Relaxed crystal structures

CaSc2Si2 (I4/mmm), relaxed in r2SCAN:
{"group": "I4/mmm", "cell": {"a": 4.426, "c": 11.58}, "sites": [["Ca", "2a", 0, 0, 0], ["Sc", "4d", 0, 0.5, 0.25], ["Si", "4e", 0, 0, 0.3933]]}

CaSc2Si2 (P4/mbm), relaxed in r2SCAN:
{"group": "P4/mbm", "cell": {"a": 7.328, "c": 3.926}, "sites": [["Ca", "2a", 0, 0, 0], ["Sc", "4h", 0.1766, 0.6766, 0.5], ["Si", "4g", 0.3856, 0.8856, 0]]}

CaSc2Si2 (P4/mbm), relaxed in r2SCAN:
{"group": "P4/mbm", "cell": {"a": 7.064, "c": 8.664}, "sites": [["Ca", "4g", 0.1739, 0.6739, 0], ["Sc", "4h", 0.1769, 0.6769, 0.5], ["Sc", "4e", 0, 0, 0.2637], ["Si", "8k", 0.3803, 0.8803, 0.2735]]}

CaSc2Si2 (Pnma), relaxed in r2SCAN:
{"group": "Pnma", "cell": {"a": 7.636, "b": 3.819, "c": 15.73}, "sites": [["Ca", "4c", 0.0007, 0.25, 0.3953], ["Sc", "4c", 0.1651, 0.25, 0.7825], ["Sc", "4c", 0.8824, 0.25, 0.9269], ["Si", "4c", 0.128, 0.25, 0.2055], ["Si", "4c", 0.2334, 0.25, 0.9582]]}

CaSc2Si2 (Pnma), no spin, relaxed in r2SCAN:
{"group": "Pnma", "cell": {"a": 11.175, "b": 3.794, "c": 10.709}, "sites": [["Sc", "4c", 0.3766, 0.25, 0.4514], ["Sc", "4c", 0.0373, 0.25, 0.3668], ["Ca", "4c", 0.231, 0.25, 0.703], ["Si", "4c", 0.4986, 0.25, 0.679], ["Si", "4c", 0.3165, 0.25, -0.0185]]}

CaSc2Si2 (Cmmm), relaxed in r2SCAN:
{"group": "Cmmm", "cell": {"a": 3.677, "b": 15.362, "c": 3.996}, "sites": [["Ca", "2a", 0, 0, 0], ["Sc", "4j", 0, 0.336, 0.5], ["Si", "4i", 0, 0.1965, 0]]}

CaSc2Si2 (Pmmn), relaxed in r2SCAN:
{"group": "Pmmn", "origin": 1, "cell": {"a": 3.966, "b": 3.695, "c": 124.93}, "sites": [["Si", "2a", 0, 0, 0.0134], ["Si", "2b", 0, 0.5, 0.0262], ["Sc", "2a", 0, 0, -0.0088], ["Sc", "2b", 0, 0.5, -0.0308], ["Si", "2b", 0, 0.5, -0.053], ["Si", "2a", 0, 0, -0.0658], ["Sc", "2b", 0, 0.5, 0.0484], ["Sc", "2a", 0, 0, 0.0704], ["Si", "2a", 0, 0, 0.0926], ["Si", "2b", 0, 0.5, 0.1054], ["Sc", "2a", 0, 0, -0.088], ["Sc", "2b", 0, 0.5, -0.11], ["Si", "2b", 0, 0.5, -0.1322], ["Si", "2a", 0, 0, -0.145], ["Sc", "2b", 0, 0.5, 0.1276], ["Sc", "2a", 0, 0, 0.1496], ["Si", "2a", 0, 0, 0.1718], ["Si", "2b", 0, 0.5, 0.1846], ["Sc", "2a", 0, 0, -0.1672], ["Sc", "2b", 0, 0.5, -0.1892], ["Si", "2b", 0, 0.5, -0.2114], ["Si", "2a", 0, 0, -0.2242], ["Sc", "2b", 0, 0.5, 0.2068], ["Sc", "2a", 0, 0, 0.2288], ["Si", "2a", 0, 0, 0.251], ["Si", "2b", 0, 0.5, 0.2638], ["Sc", "2a", 0, 0, -0.2464], ["Sc", "2b", 0, 0.5, -0.2684], ["Si", "2b", 0, 0.5, -0.2906], ["Si", "2a", 0, 0, -0.3036], ["Sc", "2b", 0, 0.5, 0.286], ["Sc", "2a", 0, 0, 0.3077], ["Ca", "2a", 0, 0, -0.3277], ["Ca", "2a", 0, 0, 0.3508], ["Ca", "2a", 0, 0, -0.3737], ["Ca", "2a", 0, 0, 0.3967], ["Ca", "2a", 0, 0, -0.4196], ["Ca", "2a", 0, 0, 0.4426], ["Ca", "2a", 0, 0, -0.4655], ["Ca", "2a", 0, 0, 0.4885]]}

CaSc2Si2 (P21/c), relaxed in r2SCAN:
{"group": "P2_1/c", "cell": {"a": 25.866, "b": 7.156, "c": 7.062, "beta": 93.1}, "sites": [["Ca", "4e", 0, 0.25, -0.014], ["Si", "4e", 0.0717, -0.0001, 0.2643], ["Ca", "4e", 0.1317, 0.6774, 0.452], ["Ca", "4e", 0.1315, 0.3226, 0.1007], ["Sc", "4e", 0.2173, 0.0015, 0.2934], ["Si", "4e", 0.2174, 0.8795, 0.6728], ["Si", "4e", 0.2175, 0.1205, 0.9137], ["Sc", "4e", 0.2931, 0.677, 0.4828], ["Sc", "4e", 0.2941, 0.3257, 0.132], ["Sc", "4e", 0.3677, -0.0023, 0.3208], ["Si", "4e", 0.3692, 0.8705, 0.6995], ["Si", "4e", 0.3663, 0.114, 0.9465], ["Sc", "4e", 0.4472, 0.679, 0.5102], ["Sc", "4e", 0.4342, 0.3224, 0.1632], ["Si", "4e", 0.4786, 0.0297, 0.3426]]}

CaSc2Si2 (P2/c), relaxed in r2SCAN:
{"group": "P2/c", "cell": {"a": 34.74, "b": 7.197, "c": 7.049, "beta": 94.71}, "sites": [["Si", "2e", 0, 0.75, 0.25], ["Ca", "4g", 0.0515, 0.4929, 0.0134], ["Ca", "4g", 0.0513, -0.0079, 0.0273], ["Si", "4g", 0.1051, 0.2507, 0.291], ["Ca", "4g", 0.149, 0.9278, 0.4819], ["Ca", "4g", 0.1502, 0.5724, 0.1302], ["Sc", "4g", 0.2134, 0.2452, 0.3291], ["Si", "4g", 0.2142, 0.1218, 0.7101], ["Si", "4g", 0.2119, 0.3613, 0.9532], ["Sc", "4g", 0.2734, 0.9303, 0.5268], ["Sc", "4g", 0.2623, 0.5713, 0.1769], ["Si", "4g", 0.2955, 0.2803, 0.3617], ["Si", "4g", 0.3272, 0.2212, 0.6828], ["Sc", "4g", 0.3505, 0.5711, 0.5189], ["Sc", "4g", 0.3603, 0.9271, 0.865], ["Sc", "4g", 0.4102, 0.2519, 0.7152], ["Si", "4g", 0.4082, 0.3814, 0.3393], ["Si", "4g", 0.4105, 0.1323, 0.0865], ["Sc", "4g", 0.4626, 0.5794, 0.5686], ["Sc", "4g", 0.4622, 0.9139, 0.9018], ["Si", "2f", 0.5, 0.2473, 0.75]]}

CaSc2Si2 (P42/mnm), relaxed in r2SCAN:
{"group": "P4_2/mnm", "cell": {"a": 7.103, "c": 8.53}, "sites": [["Ca", "4f", 0.3251, 0.3251, 0], ["Sc", "4g", 0.172, 0.828, 0], ["Sc", "4d", 0, 0.5, 0.25], ["Si", "8j", 0.1193, 0.1193, 0.2419]]}

CaSc2Si2 (Cmce), relaxed in r2SCAN:
{"group": "Cmce", "cell": {"a": 14.228, "b": 7.847, "c": 15.518}, "sites": [["Ca", "16g", 0.1398, 0.0275, 0.2153], ["Sc", "8d", 0.1706, 0, 0], ["Sc", "8f", 0, 0.2288, 0.3947], ["Sc", "16g", 0.1313, 0.1321, 0.5728], ["Si", "8f", 0, 0.1056, 0.0745], ["Si", "8f", 0, 0.1843, 0.6977], ["Si", "16g", 0.1964, 0.1905, 0.3976]]}

CaSc2Si2 (Cmce), relaxed in PBEsol:
{"group": "Cmce", "cell": {"a": 14.113, "b": 7.765, "c": 15.301}, "sites": [["Ca", "16g", 0.1411, 0.0288, 0.2148], ["Sc", "8d", 0.1707, 0, 0], ["Sc", "8f", 0, 0.2287, 0.3931], ["Sc", "16g", 0.1299, 0.1308, 0.5736], ["Si", "8f", 0, 0.1035, 0.0734], ["Si", "8f", 0, 0.1825, 0.7003], ["Si", "16g", 0.1968, 0.192, 0.3986]]}
